Relaxed structures from a DFT study of these cases:
- a top Ti atom (originally bonded to 5 O) carrying 3 HCOO (the surface has 3 H on its O atoms) on bare anatase TiO2(101)
- the reaction Ti(HCOO)2* + HCOOH(g) → Ti(HCOO)3* + H* (on O) at a top Ti atom (originally bonded to 5 O) on bare anatase TiO2(101)
- a top Ti atom (originally bonded to 5 O) carrying 2 HCOO (the surface has 2 H on its O atoms) on bare anatase TiO2(101)

They can include metastable forms and reference structures, such as a clean host or a free molecule. Learned potentials proposed many of the starting structures, and made any amorphous part.

A slab (C3H6O134Ti64), relaxed in r2SCAN+rVV10 with the first 48 atoms held:
207
Lattice="12.7285 0 0 -3.7716 12.1569 0 0 0 32.5" pbc="T T F"
O 11.499 0.903 6
O 6.255 2.423 6
O 1.01 3.942 6
O 8.494 5.462 6
O 3.249 6.982 6
O -1.995 8.501 6
O 5.488 10.021 6
O 0.244 11.54 6
O 8.688 0.63 6.66
O 3.443 2.15 6.66
O 10.927 3.67 6.66
O 5.682 5.189 6.66
O 0.438 6.709 6.66
O 7.922 8.229 6.66
O 2.677 9.748 6.66
O -2.568 11.268 6.66
Ti 2.732 0.33 6.878
Ti 10.216 1.849 6.878
Ti 4.971 3.369 6.878
Ti -0.273 4.889 6.878
Ti 7.211 6.408 6.878
Ti 1.966 7.928 6.878
Ti 9.45 9.448 6.878
Ti 4.205 10.967 6.878
Ti 12.449 0.203 7.408
O 1.151 1.494 7.402
Ti 7.205 1.722 7.408
O 8.635 3.014 7.402
Ti 1.96 3.242 7.408
O 3.39 4.533 7.402
Ti 9.444 4.762 7.408
O -1.854 6.053 7.402
Ti 4.199 6.281 7.408
O 5.63 7.573 7.402
Ti -1.045 7.801 7.408
O 0.385 9.092 7.402
Ti 6.439 9.32 7.408
O 7.869 10.612 7.402
Ti 1.194 10.84 7.408
O 2.624 12.132 7.402
O 10.98 1.286 8.378
O 5.735 2.806 8.378
O 0.491 4.326 8.378
O 7.974 5.845 8.378
O 2.73 7.365 8.378
O -2.515 8.884 8.378
O 4.969 10.404 8.378
O -0.276 11.924 8.378
O -0.704 7.55 9.446
O -3.71 12.11 9.444
O 7.555 1.469 9.463
O 2.308 2.988 9.454
O 9.784 4.509 9.452
O 4.543 6.026 9.45
O 6.78 9.068 9.46
O 1.54 10.586 9.45
Ti 11.382 0.994 10.318
Ti 6.151 2.495 10.318
Ti 0.911 4.015 10.315
Ti 8.377 5.548 10.323
Ti 3.13 7.066 10.313
Ti -2.114 8.586 10.319
Ti 5.372 10.112 10.32
Ti 0.136 11.624 10.314
O 4.706 1.222 10.379
O -0.546 2.747 10.385
O 6.939 4.261 10.382
O 1.694 5.783 10.381
O 9.165 7.31 10.377
O 3.934 8.822 10.38
O -1.312 10.342 10.377
O 6.171 11.864 10.385
O 2.376 0.594 10.92
O 9.859 2.115 10.941
O 4.617 3.629 10.936
O -0.633 5.153 10.922
O 6.849 6.672 10.939
O 1.607 8.19 10.927
O 9.087 9.712 10.934
O 3.85 11.231 10.938
Ti 8.439 0.819 11.025
Ti 3.198 2.332 11.019
Ti 10.672 3.87 10.992
Ti 5.428 5.369 10.987
Ti 0.173 6.894 10.986
Ti 7.662 8.418 11
Ti 2.424 9.932 11
Ti -2.82 11.458 10.976
O 12.234 0.358 11.839
O 1.761 3.398 11.843
O 9.23 4.933 11.846
O 3.991 6.435 11.843
O -1.272 7.947 11.837
O 0.991 11.006 11.842
O 6.991 1.867 11.856
O 6.221 9.487 11.859
O 0.498 6.656 12.944
O -2.484 11.221 12.93
O 8.774 0.572 12.998
O 3.53 2.075 12.976
O 10.992 3.631 12.955
O 5.759 5.128 12.964
O 7.983 8.173 12.979
O 2.764 9.688 12.955
Ti 12.575 0.131 13.785
Ti 7.333 1.61 13.807
Ti 2.119 3.125 13.796
O 8.118 3.39 13.848
Ti 9.554 4.675 13.817
Ti 4.304 6.183 13.773
Ti -0.924 7.717 13.803
Ti 6.538 9.259 13.804
O -0.115 9.459 13.838
Ti 1.327 10.751 13.789
O 5.919 0.33 13.902
O 0.652 1.87 13.856
O 2.907 4.885 13.88
O 10.359 6.426 13.893
O 5.127 7.941 13.884
O 7.372 10.989 13.899
O 11.076 1.239 14.437
O 5.808 2.738 14.427
O 0.567 4.277 14.363
O 2.798 7.29 14.367
O -2.447 8.835 14.392
Ti -1.627 10.584 14.445
O -0.181 11.858 14.434
Ti -0.862 3.004 14.468
Ti 6.619 4.481 14.486
O 8.05 5.788 14.474
Ti 1.351 6.011 14.469
Ti 8.851 7.55 14.495
Ti 3.613 9.029 14.503
O 5.052 10.349 14.483
Ti 4.394 1.449 14.589
Ti 5.879 12.109 14.579
O 10.403 4 15.347
O -0.046 7.078 15.337
O 2.174 10.088 15.328
O -3.02 11.649 15.307
O 8.216 1.025 15.38
O 2.953 2.496 15.351
O 5.194 5.559 15.356
O 7.407 8.606 15.37
O -0.435 2.826 16.4
O 6.989 4.127 16.425
O 1.727 5.719 16.404
O 3.844 8.709 16.446
O -1.278 10.26 16.392
O 4.772 1.173 16.511
O 9.256 7.355 16.466
O 6.25 11.902 16.516
H 4.161 7.951 16.968
O 3.238 11.661 17.201
Ti 8.449 0.63 17.341
O 4.122 3.961 17.338
Ti 5.41 5.409 17.294
O 6.506 6.942 17.321
Ti 7.56 8.35 17.322
Ti 2.474 9.869 17.304
O 8.536 10.18 17.322
Ti -2.704 11.424 17.304
O 1.881 0.99 17.353
Ti 3.351 2.237 17.382
Ti 10.758 3.768 17.388
O -1.212 5.567 17.354
Ti 0.303 6.814 17.394
O 1.084 8.546 17.429
O 9.348 2.459 17.461
O 12.311 0.449 17.947
Ti 0.34 2.213 17.878
Ti 7.798 3.579 17.87
Ti 2.538 5.149 17.893
Ti 10.033 6.692 17.89
Ti -0.529 9.734 17.915
O 4.021 6.306 18.044
O 9.267 4.881 18.139
O 0.971 10.94 18.069
Ti 7.181 11.288 18.053
Ti 5.513 0.584 18.171
O 7.065 1.829 18.154
O 1.849 3.351 18.185
O -1.218 7.899 18.185
O 6.389 9.475 18.366
O 11.737 3.107 18.778
O 1.216 6.087 18.781
O 3.462 9.591 18.821
O -1.8 10.704 18.756
O 5.412 11.766 18.847
O 4.19 1.593 18.872
O 6.484 4.62 18.866
O 8.655 7.646 18.891
H 6.653 5.283 19.578
H 7.995 7.373 19.583
Ti 4.983 9.978 19.654
O 6.214 0.026 19.985
O 7.962 11.248 19.959
O 6.707 6.757 20.444
O 4.982 8.196 20.477
C 5.559 7.111 20.767
C 7.51 10.773 21.031
C 2.903 11.671 21.024
O 3.898 10.909 21.105
O 6.389 10.248 21.186
H 4.947 6.415 21.365
H 8.168 10.834 21.909
H 2.404 11.915 21.974

A slab (C3H6O134Ti64), relaxed in r2SCAN+rVV10 with the first 48 atoms held:
207
Lattice="12.7285 0 0 -3.7716 12.1569 0 0 0 32.5" pbc="T T F"
O 11.499 0.903 6
O 6.255 2.423 6
O 1.01 3.942 6
O 8.494 5.462 6
O 3.249 6.982 6
O -1.995 8.501 6
O 5.488 10.021 6
O 0.244 11.54 6
O 8.688 0.63 6.66
O 3.443 2.15 6.66
O 10.927 3.67 6.66
O 5.682 5.189 6.66
O 0.438 6.709 6.66
O 7.922 8.229 6.66
O 2.677 9.748 6.66
O -2.568 11.268 6.66
Ti 2.732 0.33 6.878
Ti 10.216 1.849 6.878
Ti 4.971 3.369 6.878
Ti -0.273 4.889 6.878
Ti 7.211 6.408 6.878
Ti 1.966 7.928 6.878
Ti 9.45 9.448 6.878
Ti 4.205 10.967 6.878
Ti 12.449 0.203 7.408
O 1.151 1.494 7.402
Ti 7.205 1.722 7.408
O 8.635 3.014 7.402
Ti 1.96 3.242 7.408
O 3.39 4.533 7.402
Ti 9.444 4.762 7.408
O -1.854 6.053 7.402
Ti 4.199 6.281 7.408
O 5.63 7.573 7.402
Ti -1.045 7.801 7.408
O 0.385 9.092 7.402
Ti 6.439 9.32 7.408
O 7.869 10.612 7.402
Ti 1.194 10.84 7.408
O 2.624 12.132 7.402
O 10.98 1.286 8.378
O 5.735 2.806 8.378
O 0.491 4.326 8.378
O 7.974 5.845 8.378
O 2.73 7.365 8.378
O -2.515 8.884 8.378
O 4.969 10.404 8.378
O -0.276 11.924 8.378
O 4.542 6.027 9.448
O -0.703 7.55 9.447
O -3.71 12.109 9.444
O 7.555 1.469 9.462
O 2.308 2.989 9.454
O 9.785 4.51 9.451
O 6.779 9.067 9.46
O 1.54 10.587 9.454
Ti 11.385 0.992 10.318
Ti 6.147 2.491 10.319
Ti 0.914 4.015 10.317
Ti 8.377 5.549 10.324
Ti 3.124 7.074 10.311
Ti -2.114 8.589 10.32
Ti 5.368 10.113 10.318
Ti 0.152 11.612 10.302
O 4.705 1.223 10.378
O -0.545 2.747 10.384
O 6.938 4.261 10.379
O 1.695 5.783 10.381
O 9.167 7.309 10.376
O 3.936 8.821 10.389
O -1.313 10.341 10.375
O 6.173 11.863 10.385
O 2.372 0.597 10.921
O 9.86 2.115 10.939
O 4.618 3.628 10.934
O -0.632 5.153 10.922
O 6.85 6.671 10.938
O 1.608 8.188 10.93
O 9.088 9.71 10.932
O 3.853 11.233 10.936
Ti 8.44 0.82 11.021
Ti 3.194 2.325 11.017
Ti 10.672 3.869 10.988
Ti 5.428 5.365 10.975
Ti 0.172 6.893 10.985
Ti 7.665 8.419 10.996
Ti 2.432 9.93 11.049
Ti -2.813 11.462 10.976
O 12.235 0.358 11.84
O 1.763 3.399 11.845
O 9.23 4.929 11.847
O 3.99 6.433 11.842
O -1.273 7.942 11.84
O 0.976 11.015 11.839
O 6.994 1.866 11.858
O 6.225 9.488 11.859
O 0.499 6.652 12.949
O -2.489 11.211 12.929
O 8.781 0.57 12.997
O 3.534 2.081 12.978
O 10.997 3.628 12.952
O 5.762 5.126 12.957
O 7.985 8.171 12.98
O 2.747 9.709 12.962
Ti 12.58 0.123 13.786
Ti 7.333 1.596 13.807
Ti 2.129 3.129 13.801
Ti 9.561 4.673 13.818
Ti 4.297 6.207 13.756
Ti -0.924 7.72 13.803
Ti 6.524 9.252 13.793
O -0.124 9.457 13.824
Ti 1.345 10.734 13.776
O 5.919 0.33 13.902
O 0.664 1.865 13.861
O 8.126 3.382 13.855
O 2.911 4.889 13.878
O 10.363 6.422 13.894
O 5.132 7.935 13.882
O 7.381 10.979 13.905
O 11.081 1.235 14.431
O 5.816 2.734 14.43
O 0.572 4.275 14.368
O 2.798 7.288 14.377
O -2.445 8.828 14.408
Ti -1.616 10.589 14.443
O -0.195 11.87 14.422
Ti -0.851 2.998 14.457
Ti 6.622 4.468 14.453
O 8.054 5.778 14.472
Ti 1.358 6.012 14.467
Ti 8.852 7.547 14.489
O 5.059 10.351 14.475
Ti 4.391 1.436 14.583
Ti 3.632 9.023 14.635
Ti 5.889 12.103 14.571
O 10.416 3.997 15.347
O -0.034 7.08 15.346
O 2.105 10.101 15.342
O -3.015 11.646 15.311
O 8.219 1.007 15.382
O 2.973 2.515 15.361
O 5.201 5.549 15.357
O 7.394 8.581 15.379
O -0.427 2.805 16.392
O 6.964 4.146 16.442
O 1.731 5.696 16.418
O 3.852 8.752 16.421
O -1.252 10.27 16.388
O 4.782 1.175 16.513
O 9.245 7.33 16.464
O 6.263 11.886 16.516
Ti 5.524 5.365 17.228
Ti 2.568 9.774 17.25
O 3.26 11.622 17.216
Ti 8.452 0.599 17.334
Ti 7.563 8.355 17.311
O 8.551 10.145 17.319
Ti -2.683 11.412 17.301
O 1.91 0.986 17.367
Ti 3.386 2.239 17.387
Ti 10.773 3.762 17.378
O 4.115 4.021 17.402
O -1.2 5.558 17.355
Ti 0.299 6.823 17.382
O 6.462 6.924 17.37
O 1.111 8.528 17.443
O 9.366 2.447 17.451
O 12.326 0.422 17.934
Ti 0.334 2.178 17.867
Ti 7.824 3.538 17.873
Ti 2.47 5.093 17.92
Ti 10.035 6.683 17.885
Ti -0.496 9.745 17.911
Ti 7.185 11.263 18.047
O 7.086 1.809 18.138
O 9.281 4.863 18.134
O 0.975 10.939 18.084
Ti 5.511 0.524 18.167
O 1.838 3.338 18.194
O 4.043 6.267 18.242
O -1.211 7.896 18.159
H 4.018 7.23 18.352
O 6.404 9.459 18.354
O 11.749 3.087 18.77
O 1.217 6.091 18.794
O -1.792 10.686 18.751
O 4.215 1.59 18.868
O 6.543 4.584 18.878
O 8.652 7.631 18.877
O 3.497 9.527 18.862
O 5.431 11.742 18.852
H 6.71 5.261 19.572
H 7.996 7.361 19.58
Ti 4.997 9.97 19.668
O 6.245 0.018 19.986
O 7.976 11.226 19.95
O 6.788 6.748 20.496
O 5.033 8.154 20.47
C 5.659 7.126 20.857
C 7.544 10.738 21.025
C 2.936 11.676 21.029
O 3.931 10.912 21.116
O 6.43 10.202 21.192
H 5.107 6.5 21.578
H 8.216 10.796 21.893
H 2.441 11.931 21.979

A slab (C3H6O134Ti64), relaxed in r2SCAN+rVV10 with the first 48 atoms held:
207
Lattice="12.7285 0 0 -3.7716 12.1569 0 0 0 32.5" pbc="T T F"
O 11.499 0.903 6
O 6.255 2.423 6
O 1.01 3.942 6
O 8.494 5.462 6
O 3.249 6.982 6
O -1.995 8.501 6
O 5.488 10.021 6
O 0.244 11.54 6
O 8.688 0.63 6.66
O 3.443 2.15 6.66
O 10.927 3.67 6.66
O 5.682 5.189 6.66
O 0.438 6.709 6.66
O 7.922 8.229 6.66
O 2.677 9.748 6.66
O -2.568 11.268 6.66
Ti 2.732 0.33 6.878
Ti 10.216 1.849 6.878
Ti 4.971 3.369 6.878
Ti -0.273 4.889 6.878
Ti 7.211 6.408 6.878
Ti 1.966 7.928 6.878
Ti 9.45 9.448 6.878
Ti 4.205 10.967 6.878
Ti 12.449 0.203 7.408
O 1.151 1.494 7.402
Ti 7.205 1.722 7.408
O 8.635 3.014 7.402
Ti 1.96 3.242 7.408
O 3.39 4.533 7.402
Ti 9.444 4.762 7.408
O -1.854 6.053 7.402
Ti 4.199 6.281 7.408
O 5.63 7.573 7.402
Ti -1.045 7.801 7.408
O 0.385 9.092 7.402
Ti 6.439 9.32 7.408
O 7.869 10.612 7.402
Ti 1.194 10.84 7.408
O 2.624 12.132 7.402
O 10.98 1.286 8.378
O 5.735 2.806 8.378
O 0.491 4.326 8.378
O 7.974 5.845 8.378
O 2.73 7.365 8.378
O -2.515 8.884 8.378
O 4.969 10.404 8.378
O -0.276 11.924 8.378
O -0.702 7.55 9.45
O -3.71 12.108 9.444
O 7.555 1.471 9.462
O 2.307 2.988 9.455
O 9.786 4.51 9.45
O 4.543 6.029 9.451
O 6.778 9.066 9.46
O 1.539 10.587 9.452
Ti 11.385 0.993 10.319
Ti 6.146 2.493 10.318
Ti 0.915 4.016 10.316
Ti 8.375 5.547 10.324
Ti 3.126 7.073 10.313
Ti -2.112 8.586 10.32
Ti 5.368 10.114 10.316
Ti 0.149 11.612 10.301
O 4.704 1.223 10.377
O -0.543 2.746 10.385
O 6.938 4.261 10.38
O 1.696 5.784 10.381
O 9.167 7.307 10.378
O 3.937 8.822 10.39
O -1.314 10.339 10.376
O 6.172 11.865 10.383
O 2.371 0.595 10.925
O 9.861 2.115 10.94
O 4.616 3.629 10.929
O -0.631 5.153 10.922
O 6.85 6.67 10.944
O 1.608 8.188 10.932
O 9.088 9.709 10.93
O 3.852 11.235 10.934
Ti 8.439 0.822 11.019
Ti 3.195 2.324 11.018
Ti 10.674 3.869 10.985
Ti 5.425 5.366 10.979
Ti 0.174 6.893 10.989
Ti 7.665 8.419 10.996
Ti 2.432 9.93 11.044
Ti -2.815 11.46 10.975
O 12.235 0.356 11.84
O 1.764 3.404 11.847
O 9.231 4.923 11.846
O 3.989 6.432 11.847
O -1.272 7.939 11.843
O 0.973 11.012 11.835
O 6.991 1.868 11.857
O 6.227 9.494 11.857
O -2.497 11.203 12.933
O 8.778 0.574 12.994
O 3.54 2.087 12.974
O 11.005 3.632 12.953
O 5.754 5.117 12.961
O 0.504 6.647 12.956
O 7.985 8.178 12.981
O 2.747 9.714 12.957
Ti 12.581 0.127 13.787
Ti 7.327 1.601 13.806
Ti 2.129 3.132 13.799
Ti 9.558 4.664 13.814
Ti 4.305 6.209 13.767
Ti -0.919 7.712 13.806
Ti 6.524 9.257 13.787
O -0.131 9.455 13.822
Ti 1.339 10.733 13.77
O 5.917 0.329 13.899
O 0.661 1.87 13.852
O 8.126 3.378 13.856
O 2.921 4.888 13.898
O 10.363 6.42 13.89
O 5.131 7.944 13.873
O 7.383 10.982 13.909
O 11.08 1.24 14.421
O 5.815 2.734 14.44
O 0.579 4.275 14.391
O 8.05 5.774 14.443
O 2.802 7.292 14.38
O -2.444 8.819 14.432
Ti -1.619 10.585 14.444
O -0.2 11.868 14.409
Ti -0.85 3 14.458
Ti 6.619 4.473 14.461
Ti 1.366 6.013 14.482
Ti 8.857 7.538 14.484
O 5.059 10.36 14.468
Ti 4.389 1.43 14.577
Ti 3.632 9.031 14.626
Ti 5.887 12.11 14.561
O 10.414 3.993 15.349
O -0.03 7.076 15.35
O 2.093 10.097 15.333
O -3.016 11.654 15.317
O 8.219 1.013 15.38
O 2.953 2.485 15.352
O 5.231 5.581 15.365
O 7.386 8.579 15.382
O -0.438 2.781 16.402
O 1.761 5.72 16.436
O 9.204 7.247 16.444
O 3.865 8.78 16.414
O -1.248 10.287 16.388
O 4.775 1.165 16.505
O 6.983 4.151 16.452
O 6.273 11.911 16.507
Ti 2.567 9.766 17.238
O 3.255 11.623 17.206
Ti 8.436 0.607 17.327
O 4.1 4.017 17.308
Ti 5.526 5.349 17.254
O -1.185 5.549 17.338
Ti 7.55 8.352 17.292
O 8.55 10.158 17.315
Ti -2.687 11.41 17.306
O 1.907 0.982 17.388
Ti 3.386 2.242 17.37
Ti 10.772 3.746 17.381
Ti 0.315 6.819 17.389
O 6.53 6.892 17.438
O 1.107 8.53 17.435
O 9.359 2.462 17.476
Ti 0.339 2.179 17.881
Ti 7.804 3.554 17.906
Ti 2.492 5.099 17.946
Ti 10.046 6.643 17.854
Ti -0.492 9.737 17.902
O 12.33 0.421 17.986
Ti 7.17 11.278 18.026
O 7.082 1.805 18.132
O -1.204 7.885 18.148
O 0.955 10.946 18.084
Ti 5.504 0.524 18.167
O 1.845 3.348 18.196
O 9.283 4.882 18.153
O 4.097 6.181 18.349
O 6.372 9.477 18.281
O 11.755 3.096 18.778
O 1.222 6.09 18.808
O -1.825 10.63 18.757
O 5.43 11.742 18.842
O 4.227 1.615 18.857
O 6.499 4.553 18.871
H 4.288 6.975 18.899
O 8.797 7.82 18.882
O 3.427 9.556 18.88
H 9.2 8.613 19.264
Ti 4.972 9.937 19.606
H 6.384 5.175 19.662
O 6.249 0.008 19.982
O 7.968 11.118 19.96
O 5.077 7.992 20.156
O 6.197 6.177 20.846
C 5.816 7.334 20.992
C 7.496 10.647 21.021
C 2.932 11.636 21.015
O 3.928 10.871 21.091
O 6.369 10.118 21.158
H 6.085 7.881 21.906
H 8.136 10.702 21.915
H 2.431 11.869 21.966

A slab (C3H6O134Ti64), relaxed in r2SCAN+rVV10 with the first 48 atoms held:
207
Lattice="12.7285 0 0 -3.7716 12.1569 0 0 0 32.5" pbc="T T F"
O 11.499 0.903 6
O 6.255 2.423 6
O 1.01 3.942 6
O 8.494 5.462 6
O 3.249 6.982 6
O -1.995 8.501 6
O 5.488 10.021 6
O 0.244 11.54 6
O 8.688 0.63 6.66
O 3.443 2.15 6.66
O 10.927 3.67 6.66
O 5.682 5.189 6.66
O 0.438 6.709 6.66
O 7.922 8.229 6.66
O 2.677 9.748 6.66
O -2.568 11.268 6.66
Ti 2.732 0.33 6.878
Ti 10.216 1.849 6.878
Ti 4.971 3.369 6.878
Ti -0.273 4.889 6.878
Ti 7.211 6.408 6.878
Ti 1.966 7.928 6.878
Ti 9.45 9.448 6.878
Ti 4.205 10.967 6.878
Ti 12.449 0.203 7.408
O 1.151 1.494 7.402
Ti 7.205 1.722 7.408
O 8.635 3.014 7.402
Ti 1.96 3.242 7.408
O 3.39 4.533 7.402
Ti 9.444 4.762 7.408
O -1.854 6.053 7.402
Ti 4.199 6.281 7.408
O 5.63 7.573 7.402
Ti -1.045 7.801 7.408
O 0.385 9.092 7.402
Ti 6.439 9.32 7.408
O 7.869 10.612 7.402
Ti 1.194 10.84 7.408
O 2.624 12.132 7.402
O 10.98 1.286 8.378
O 5.735 2.806 8.378
O 0.491 4.326 8.378
O 7.974 5.845 8.378
O 2.73 7.365 8.378
O -2.515 8.884 8.378
O 4.969 10.404 8.378
O -0.276 11.924 8.378
O 4.541 6.027 9.45
O -0.702 7.549 9.45
O -3.707 12.109 9.444
O 7.553 1.471 9.456
O 2.308 2.989 9.459
O 9.786 4.511 9.452
O 6.779 9.068 9.458
O 1.54 10.585 9.457
Ti 11.38 0.998 10.31
Ti 6.141 2.497 10.314
Ti 0.916 4.015 10.319
Ti 8.377 5.549 10.322
Ti 3.126 7.072 10.313
Ti -2.114 8.584 10.32
Ti 5.372 10.105 10.323
Ti 0.153 11.615 10.303
O 4.703 1.224 10.381
O -0.544 2.746 10.384
O 6.936 4.263 10.377
O 1.695 5.783 10.385
O 9.17 7.306 10.38
O 3.933 8.821 10.389
O -1.312 10.342 10.372
O 6.175 11.865 10.382
O 2.374 0.596 10.928
O 9.862 2.114 10.936
O 4.616 3.628 10.936
O -0.633 5.153 10.923
O 6.849 6.671 10.935
O 1.608 8.188 10.937
O 9.09 9.711 10.931
O 3.849 11.233 10.931
Ti 8.439 0.816 11.008
Ti 3.192 2.327 11.027
Ti 10.673 3.87 10.992
Ti 5.427 5.369 10.979
Ti 0.172 6.894 10.99
Ti 7.662 8.421 11.002
Ti 2.432 9.93 11.048
Ti -2.807 11.457 10.969
O 12.243 0.361 11.837
O 6.992 1.872 11.85
O 9.226 4.921 11.847
O 3.99 6.437 11.844
O -1.267 7.952 11.842
O 0.974 11.011 11.841
O 1.755 3.395 11.852
O 6.221 9.486 11.856
O -2.486 11.212 12.94
O 8.77 0.566 12.974
O 3.534 2.085 12.99
O 11.004 3.635 12.957
O 5.758 5.126 12.957
O 0.495 6.645 12.957
O 7.986 8.174 12.966
O 2.749 9.714 12.971
Ti 12.564 0.142 13.75
Ti 7.32 1.612 13.786
Ti 2.127 3.13 13.812
Ti 9.56 4.676 13.814
Ti 4.296 6.205 13.764
Ti -0.932 7.708 13.81
Ti 6.54 9.24 13.817
O -0.13 9.465 13.833
Ti 1.345 10.742 13.776
O 5.908 0.335 13.898
O 0.67 1.86 13.876
O 8.127 3.381 13.862
O 2.898 4.894 13.874
O 10.367 6.421 13.873
O 5.126 7.938 13.893
O 7.381 10.985 13.888
O 11.072 1.247 14.369
O 5.816 2.734 14.436
O 0.57 4.267 14.403
O 8.048 5.779 14.447
O 2.794 7.291 14.389
O -2.439 8.829 14.428
Ti -1.607 10.579 14.438
O -0.2 11.875 14.432
Ti -0.858 3.004 14.476
Ti 6.615 4.478 14.462
Ti 1.357 6.013 14.479
Ti 8.844 7.549 14.493
O 5.062 10.352 14.494
Ti 5.882 12.101 14.53
Ti 4.387 1.438 14.6
Ti 3.631 9.026 14.638
O 8.208 1.001 15.349
O 5.181 5.533 15.348
O 2.098 10.111 15.349
O -3.036 11.646 15.33
O 2.968 2.516 15.374
O 10.431 4.014 15.353
O -0.042 7.082 15.352
O 7.425 8.593 15.353
O -0.472 2.717 16.421
O 6.962 4.17 16.447
O 1.719 5.694 16.426
O 9.243 7.276 16.418
O 3.827 8.761 16.436
O -1.234 10.32 16.427
O 4.768 1.177 16.534
O 6.324 11.984 16.467
Ti 5.523 5.416 17.244
Ti 2.577 9.81 17.247
Ti -2.727 11.461 17.219
O 3.227 11.642 17.203
Ti 8.431 0.671 17.288
O 6.457 6.923 17.33
O 8.555 10.173 17.322
O 1.878 0.98 17.367
Ti 3.379 2.258 17.405
O 9.327 2.484 17.434
Ti 10.76 3.795 17.387
O 4.081 4.015 17.424
O -1.171 5.54 17.39
Ti 0.254 6.796 17.393
Ti 7.629 8.344 17.374
O 1.084 8.569 17.435
Ti 0.298 2.177 17.926
Ti 7.8 3.59 17.893
Ti 2.455 5.098 17.929
Ti 9.95 6.741 17.932
Ti -0.439 9.715 17.897
Ti 7.141 11.281 17.973
O 7.062 1.834 18.13
O 9.271 4.88 18.137
O 6.29 9.508 18.099
O 12.364 0.361 18.16
Ti 5.516 0.542 18.189
O 1.8 3.335 18.203
O 4.02 6.291 18.217
O -1.207 7.914 18.153
O 0.962 10.947 18.154
H 3.995 7.254 18.329
O 5.398 11.833 18.736
O 11.715 3.096 18.796
O 1.214 6.114 18.802
O 8.67 7.71 18.785
O -1.839 10.644 18.82
O 4.203 1.584 18.888
O 6.51 4.636 18.872
O 3.542 9.528 18.89
H 6.539 5.308 19.599
Ti 5.069 10.024 19.556
H -2.481 10.551 19.62
O 6.358 0.011 19.998
O 7.251 10.819 20.06
O 5.514 8.508 20.598
O 6.411 6.468 20.824
O 9.35 10.449 20.8
C 8.128 10.476 20.932
C 3.23 11.845 21.014
O 4.234 11.077 21.063
C 6.119 7.566 21.254
H 7.7 10.192 21.908
H 6.674 0.101 21.979
H 6.348 7.835 22.299
